Relaxed structures: F-43m SiC(110) on Fd-3m Ca2Ta2O7(110)

6 cells of SiC(110) on 1 of Ca2Ta2O7(110), with [1-1-1] along [1-10]; the film is strained by −2.3% and −2.3% in the plane and +0.9% along its normal. The learned potential PET-MAD placed the film on the substrate, for up to three pairs of terminations. DFT then relaxed up to 6 Å on each side of the interface, with the rest of the substrate held and the rest of the film rigid, and the same atoms of each slab alone.

The interface (72 C, 20 Ca, 70 O, 72 Si and 20 Ta atoms), relaxed in r2SCAN+rVV10:
254
Lattice="7.3624 0 0 0 10.412 0 0 0 51.2" pbc="T T F"
O 1.496 2.85 6.607
O 5.858 2.854 6.61
Ta 7.36 3.796 7.105
Ca 3.674 3.957 7.115
O 1.374 5.404 7.364
O 5.997 5.409 7.364
O 3.683 6.171 8.524
Ca 1.878 1.303 8.728
Ca 5.479 1.301 8.73
O 0.001 7.269 8.832
O 3.678 2.781 8.874
O 7.361 3.283 8.906
Ta 1.757 6.418 8.918
Ta 5.605 6.418 8.919
O 3.68 10.106 8.863
O 7.361 0.306 9.058
O 2.258 7.916 10.074
O 5.108 7.92 10.075
O 1.47 5.216 10.303
O 5.891 5.217 10.304
Ta 3.681 9.238 10.481
Ca 0 9.182 10.613
Ta 0 3.818 10.779
Ca 3.681 3.782 10.836
O 2.255 0.044 11.141
O 5.104 0.046 11.143
O 1.455 2.666 11.125
O 5.905 2.667 11.124
O 0 0.595 12.537
Ta 1.841 1.302 12.537
Ta 5.522 1.302 12.537
O 3.681 2.008 12.537
O 0 4.611 12.537
O 3.681 5.206 12.537
Ca 1.841 6.508 12.537
Ca 5.522 6.508 12.537
O 0 7.809 12.537
O 3.681 8.404 12.537
O 2.261 0 13.957
O 5.101 0 13.957
O 1.42 2.603 13.957
O 5.943 2.603 13.957
Ta 0 3.905 14.378
Ca 3.681 3.905 14.378
Ca 0 9.111 14.378
Ta 3.681 9.111 14.378
O 1.42 5.206 14.798
O 5.943 5.206 14.798
O 2.261 7.809 14.798
O 5.101 7.809 14.798
O 0 0 16.218
Ca 1.841 1.302 16.218
Ca 5.522 1.302 16.218
O 3.681 2.603 16.218
O 0 3.198 16.218
O 3.681 5.801 16.218
Ta 1.841 6.508 16.218
Ta 5.522 6.508 16.218
O 0 7.214 16.218
O 3.681 9.817 16.218
O 1.42 5.206 17.638
O 5.943 5.206 17.638
O 2.261 7.809 17.638
O 5.101 7.809 17.638
Ta 0 3.905 18.059
Ca 3.681 3.905 18.059
Ca 0 9.111 18.059
Ta 3.681 9.111 18.059
O 2.261 0 18.48
O 5.101 0 18.48
O 1.42 2.603 18.48
O 5.943 2.603 18.48
Ca 5.488 6.606 19.818
O 7.358 0.621 19.877
Ta 1.848 1.264 19.864
Ta 5.511 1.264 19.871
O 3.675 2.034 19.87
O 0.024 4.584 19.919
O 3.688 5.229 19.881
Ca 1.895 6.612 19.855
O 0.007 7.834 19.902
O 3.689 8.46 19.891
O 2.239 0.017 21.281
O 5.071 0.073 21.303
O 1.449 2.619 21.32
O 5.917 2.642 21.311
Ca 3.681 3.758 21.559
Ta 0.006 3.766 21.715
Ca 0.013 9.209 21.776
Ta 3.669 9.258 21.945
O 5.897 5.256 22.043
O 1.497 5.223 22.099
O 2.297 7.857 22.214
O 5.188 7.99 22.217
O 7.318 0.315 23.308
Ta 1.785 6.436 23.441
Ta 5.641 6.502 23.362
O 3.682 2.776 23.585
O 0.044 3.34 23.62
O 0.074 7.309 23.565
O 3.624 10.041 23.596
Ca 5.429 1.194 23.793
Ca 1.794 1.292 23.753
O 3.739 6.261 23.809
O 6.132 5.4 24.801
O 1.528 5.18 24.909
Ca 3.773 4.289 25.105
Ta 7.319 3.975 25.517
O 0.421 2.171 26.048
O 5.582 3.568 26.225
Si 7.272 1.24 27.415
C 3.082 3.086 27.435
C 0.582 9.974 27.442
C 5.475 1.201 27.491
C 0.587 4.802 27.477
C 5.468 6.495 27.495
C 3.023 8.203 27.475
Si 4.883 2.87 27.574
Si 2.299 9.804 27.713
Si 2.342 4.622 27.819
Si 7.199 6.409 27.767
Si 4.754 8.086 27.759
C 3.047 0.439 29.029
Si 4.899 0.426 28.997
C 0.58 2.16 28.982
Si 2.422 2.179 28.963
Si 4.888 5.613 29.035
Si 2.432 7.391 29.033
Si 7.343 9.151 28.978
C 5.484 3.875 29.055
Si 7.309 3.872 29.071
C 3.041 5.658 29.107
C 0.591 7.393 29.075
C 5.5 9.098 29.072
C 5.485 1.283 30.596
Si 7.336 1.312 30.572
C 3.027 3.023 30.579
Si 4.88 3.026 30.614
C 0.581 4.765 30.604
C 5.49 6.486 30.609
Si 7.336 6.515 30.644
C 3.038 8.245 30.603
Si 4.89 8.24 30.635
C 0.579 9.975 30.586
Si 2.427 9.997 30.613
Si 2.429 4.766 30.66
Si 4.89 0.445 32.149
C 0.583 2.159 32.146
Si 2.431 2.177 32.145
Si 7.343 9.13 32.146
C 3.037 0.433 32.16
C 5.487 3.893 32.162
Si 7.335 3.901 32.161
C 3.042 5.641 32.175
Si 4.891 5.64 32.162
C 0.588 7.378 32.169
Si 2.436 7.391 32.155
C 5.495 9.107 32.167
C 5.489 1.292 33.71
Si 7.339 1.306 33.71
C 3.035 3.028 33.71
Si 4.885 3.041 33.71
C 0.581 4.763 33.71
Si 2.431 4.776 33.71
C 5.489 6.499 33.71
Si 7.339 6.511 33.71
C 3.035 8.234 33.71
Si 4.885 8.247 33.71
C 0.581 9.969 33.71
Si 2.431 9.982 33.71
C 3.035 0.425 35.261
Si 4.885 0.438 35.261
C 0.581 2.16 35.261
Si 2.431 2.173 35.261
C 5.489 3.896 35.261
Si 7.339 3.909 35.261
C 3.035 5.631 35.261
Si 4.885 5.644 35.261
C 0.581 7.366 35.261
Si 2.431 7.379 35.261
C 5.489 9.101 35.261
Si 7.339 9.114 35.261
C 5.489 1.292 36.813
Si 7.339 1.306 36.813
C 3.035 3.028 36.813
Si 4.885 3.041 36.813
C 0.581 4.763 36.813
Si 2.431 4.776 36.813
C 5.489 6.499 36.813
Si 7.339 6.511 36.813
C 3.035 8.234 36.813
Si 4.885 8.247 36.813
C 0.581 9.969 36.813
Si 2.431 9.982 36.813
C 3.035 0.425 38.364
Si 4.885 0.438 38.364
C 0.581 2.16 38.364
Si 2.431 2.173 38.364
C 5.489 3.896 38.364
Si 7.339 3.909 38.364
C 3.035 5.631 38.364
Si 4.885 5.644 38.364
C 0.581 7.366 38.364
Si 2.431 7.379 38.364
C 5.489 9.101 38.364
Si 7.339 9.114 38.364
C 5.49 1.296 39.909
Si 7.34 1.308 39.916
C 3.036 3.031 39.909
Si 4.886 3.044 39.916
C 0.582 4.766 39.909
Si 2.432 4.779 39.916
C 5.49 6.502 39.909
Si 7.34 6.514 39.916
C 3.036 8.237 39.909
Si 4.886 8.25 39.916
C 0.582 9.972 39.909
Si 2.432 9.985 39.916
Si 4.882 0.436 41.441
Si 2.428 2.172 41.441
Si 7.336 3.907 41.441
Si 4.882 5.642 41.441
Si 2.428 7.378 41.441
Si 7.336 9.113 41.441
C 3.032 0.423 41.469
C 0.578 2.158 41.469
C 5.486 3.893 41.469
C 3.032 5.629 41.469
C 0.578 7.364 41.469
C 5.486 9.099 41.469
C 5.499 1.313 43.014
C 3.045 3.048 43.014
C 0.591 4.784 43.014
C 5.499 6.519 43.014
C 3.045 8.254 43.014
C 0.591 9.99 43.014
Si 7.338 1.31 43.06
Si 4.884 3.045 43.06
Si 2.429 4.78 43.06
Si 7.338 6.516 43.06
Si 4.884 8.251 43.06
Si 2.429 9.986 43.06
Si 4.755 0.263 44.326
Si 2.301 1.998 44.326
Si 7.209 3.734 44.326
Si 4.755 5.469 44.326
Si 2.301 7.204 44.326
Si 7.209 8.94 44.326
C 3.039 0.44 44.579
C 0.585 2.175 44.579
C 5.494 3.91 44.579
C 3.039 5.646 44.579
C 0.585 7.381 44.579
C 5.494 9.116 44.579

The strained slab of F-43m SiC(110) alone (72 C and 72 Si atoms), relaxed in r2SCAN+rVV10:
144
Lattice="7.3624 0 0 0 10.412 0 0 0 30.24" pbc="T T F"
C 5.517 1.31 6.552
C 3.063 3.046 6.553
C 0.608 4.78 6.553
C 5.517 6.516 6.553
C 3.063 8.251 6.553
C 0.609 9.987 6.553
Si 7.248 1.155 6.808
Si 4.794 2.891 6.808
Si 2.34 4.626 6.808
Si 7.249 6.361 6.808
Si 4.794 8.097 6.808
Si 2.34 9.832 6.808
C 3.075 0.46 8.129
Si 4.916 0.459 8.082
C 0.621 2.195 8.128
Si 2.461 2.195 8.082
Si 0.007 3.929 8.083
C 5.53 3.931 8.128
C 3.075 5.666 8.129
Si 4.915 5.665 8.082
C 0.621 7.401 8.129
Si 2.462 7.4 8.082
Si 0.007 9.136 8.082
C 5.53 9.136 8.128
Si 0.001 1.32 9.703
C 5.513 1.306 9.68
C 3.061 3.041 9.68
Si 4.911 3.056 9.704
C 0.606 4.778 9.68
Si 2.456 4.79 9.704
Si 0.002 6.527 9.704
C 5.514 6.512 9.68
C 3.06 8.247 9.68
Si 4.91 8.261 9.704
C 0.606 9.984 9.68
Si 2.456 9.997 9.704
C 3.066 0.449 11.242
Si 4.916 0.462 11.237
C 0.612 2.184 11.242
Si 2.462 2.198 11.237
Si 0.009 3.933 11.237
C 5.521 3.92 11.243
C 3.066 5.655 11.242
Si 4.916 5.668 11.237
C 0.612 7.391 11.243
Si 2.462 7.404 11.237
Si 0.008 9.139 11.237
C 5.521 9.125 11.242
Si 0.006 1.327 12.793
C 5.519 1.314 12.793
C 3.064 3.049 12.793
Si 4.914 3.062 12.793
C 0.61 4.785 12.793
Si 2.46 4.798 12.793
Si 0.006 6.533 12.793
C 5.519 6.52 12.793
C 3.064 8.255 12.793
Si 4.914 8.268 12.793
C 0.61 9.991 12.793
Si 2.46 10.004 12.793
C 3.064 0.446 14.345
Si 4.914 0.459 14.345
C 0.61 2.182 14.345
Si 2.46 2.195 14.345
Si 0.006 3.93 14.345
C 5.519 3.917 14.345
C 3.064 5.652 14.345
Si 4.914 5.665 14.345
C 0.61 7.388 14.345
Si 2.46 7.401 14.345
Si 0.006 9.136 14.345
C 5.519 9.123 14.345
Si 0.006 1.327 15.896
C 5.519 1.314 15.896
C 3.064 3.049 15.896
Si 4.914 3.062 15.896
C 0.61 4.785 15.896
Si 2.46 4.798 15.896
Si 0.006 6.533 15.896
C 5.519 6.52 15.896
C 3.064 8.255 15.896
Si 4.914 8.268 15.896
C 0.61 9.991 15.896
Si 2.46 10.004 15.896
C 3.064 0.446 17.448
Si 4.914 0.459 17.448
C 0.61 2.182 17.448
Si 2.46 2.195 17.448
Si 0.006 3.93 17.448
C 5.519 3.917 17.448
C 3.064 5.652 17.448
Si 4.914 5.665 17.448
C 0.61 7.388 17.448
Si 2.46 7.401 17.448
Si 0.006 9.136 17.448
C 5.519 9.123 17.448
Si 0.007 1.33 18.999
C 5.519 1.317 18.993
C 3.065 3.053 18.993
Si 4.915 3.065 18.999
C 0.611 4.788 18.993
Si 2.461 4.801 18.999
Si 0.007 6.536 18.999
C 5.519 6.523 18.993
C 3.065 8.259 18.993
Si 4.915 8.271 18.999
C 0.611 9.994 18.993
Si 2.461 10.007 18.999
Si 4.911 0.458 20.525
Si 2.457 2.193 20.525
Si 0.003 3.928 20.525
Si 4.911 5.664 20.525
Si 2.457 7.399 20.525
Si 0.003 9.134 20.525
C 3.061 0.444 20.553
C 0.607 2.179 20.553
C 5.515 3.915 20.553
C 3.061 5.65 20.553
C 0.607 7.386 20.553
C 5.515 9.121 20.553
Si 0.004 1.331 22.143
C 5.528 1.335 22.097
C 3.074 3.07 22.097
Si 4.913 3.067 22.143
C 0.62 4.805 22.097
Si 2.459 4.802 22.143
Si 0.004 6.537 22.143
C 5.528 6.54 22.097
C 3.074 8.276 22.097
Si 4.913 8.273 22.143
C 0.62 10.011 22.097
Si 2.459 10.008 22.143
Si 4.784 0.285 23.41
Si 2.33 2.02 23.41
Si 7.238 3.755 23.41
Si 4.784 5.49 23.41
Si 2.33 7.226 23.41
Si 7.238 8.961 23.41
C 3.069 0.461 23.663
C 0.614 2.196 23.663
C 5.523 3.932 23.663
C 3.069 5.667 23.663
C 0.614 7.402 23.663
C 5.523 9.138 23.663
